Relaxed structures: Nb on InGaP2(110)

The contact is strained to fit the semiconductor's face, in one or more orientations, and the learned potential PET-MAD chose the terminations. DFT then relaxed each cell, with the semiconductor's middle held.

A periodic cell with two interfaces (Ga17In19Nb50P42), relaxed in r2SCAN:
128
Lattice="4.002 5.7136 0 -8.0041 5.7136 0 0.9792 -0.7709 38.7589" pbc="T T T"
In -2.001 2.857 0
In 2.001 2.857 0
P -4.002 4.406 0
P 0 4.406 0
In -2.001 8.57 0
P -4.002 10.119 0
Ga 0 0 2.001
Ga -4.002 5.714 2.001
Ga 0 5.714 2.001
P -6.003 7.021 2.001
P -2.001 7.021 2.001
P 2.001 7.021 2.001
In -2.001 2.857 4.002
In 2.001 2.857 4.002
P -4.002 4.406 4.002
P 0 4.406 4.002
In -2.001 8.57 4.002
P -4.002 10.119 4.002
Ga 0 0 6.003
Ga -4.002 5.714 6.003
Ga 0 5.714 6.003
P -6.003 7.021 6.003
P -2.001 7.021 6.003
P 2.001 7.021 6.003
In -1.928 8.795 7.771
P 0.047 4.219 7.947
P -3.868 4.448 7.881
P -4.006 10.259 8.116
In 2.049 2.582 8.219
In -2.024 2.68 8.248
Ga -3.885 5.74 9.858
P -1.84 7.273 9.881
Ga 0.093 5.398 9.966
Nb -3.799 8.723 10.068
In 0.615 8.056 10.848
P -2.346 10.028 11.686
P 1.048 3.336 11.81
P -1.703 5.199 11.781
P 2.971 6.241 11.892
P -4.425 7.189 11.907
Nb -4.034 4.808 12.536
Nb -2.028 7.647 12.508
Nb 0.67 5.653 12.679
Nb -6.721 6.669 12.737
Nb -1.244 2.876 12.753
Nb -4.658 9.597 12.761
Nb 0.35 8.106 14.21
Nb -1.671 5.269 14.387
Nb -2.304 10.009 14.375
Nb 1.002 3.341 14.483
Nb 3.022 6.239 14.506
Nb -4.304 7.157 14.467
Nb -3.979 4.749 15.904
Nb -1.953 7.638 15.907
Nb -1.342 2.884 15.974
Nb 0.661 5.76 15.972
Nb -4.622 9.552 16.029
Nb -6.64 6.674 16.055
Nb 0.338 8.122 17.527
Nb -1.669 5.249 17.552
Nb 3.011 6.214 17.637
Nb -4.293 7.16 17.616
Nb -2.282 10.007 17.596
Nb 1.022 3.356 17.672
Nb 1.361 0.991 19.223
Nb -1.341 2.897 19.16
Nb 3.359 3.837 19.217
Nb -3.981 4.801 19.198
Nb 0.655 5.737 19.177
Nb -1.992 7.643 19.196
Nb 1.008 3.374 20.828
Nb -1.676 5.29 20.834
Nb 3.016 6.227 20.818
Nb 0.319 8.146 20.817
Nb -2.319 10.046 20.849
Nb -4.307 7.188 20.861
Nb 1.341 1.012 22.387
Nb -1.342 2.909 22.352
Nb 3.358 3.873 22.383
Nb -3.995 4.838 22.437
Nb 0.688 5.773 22.352
Nb -1.996 7.678 22.434
Nb 0.992 3.404 24.093
Nb -1.644 5.292 24.143
Nb 3.003 6.264 24.111
Nb 0.359 8.151 24.134
Nb -4.318 7.221 24.16
Nb -2.323 10.077 24.151
P 1.337 1.005 25.039
P -1.313 2.927 25.017
P 3.303 3.922 25.014
P 0.68 5.776 25.013
P -3.988 4.825 25.107
P -1.945 7.644 25.121
Nb -3.011 6.15 26.926
In -3.142 2.201 27.122
In -3.332 8.892 27.114
In 1.032 2.484 27.286
P -0.931 6.282 28.426
P -5.13 6.521 28.426
P 2.969 6.388 28.501
Ga 1.011 4.849 28.731
Ga -7.005 5.091 28.847
Ga -3.051 4.482 28.852
In -1.092 7.677 30.641
In -0.988 1.999 30.688
In -5.012 7.791 30.688
P 0.972 3.636 30.804
P -3.007 9.37 30.772
P -3.047 3.486 30.906
Ga -3.023 4.943 32.756
Ga 0.979 4.943 32.756
P -5.024 6.25 32.756
P -1.022 6.25 32.756
P 2.98 6.25 32.756
Ga -3.023 10.656 32.756
In -1.022 2.086 34.757
P -3.023 3.635 34.757
P 0.979 3.635 34.757
In -5.024 7.799 34.757
In -1.022 7.799 34.757
P -3.023 9.348 34.757
Ga -3.023 4.943 36.758
Ga 0.979 4.943 36.758
P -5.024 6.25 36.758
P -1.022 6.25 36.758
P 2.98 6.25 36.758
Ga -3.023 10.656 36.758
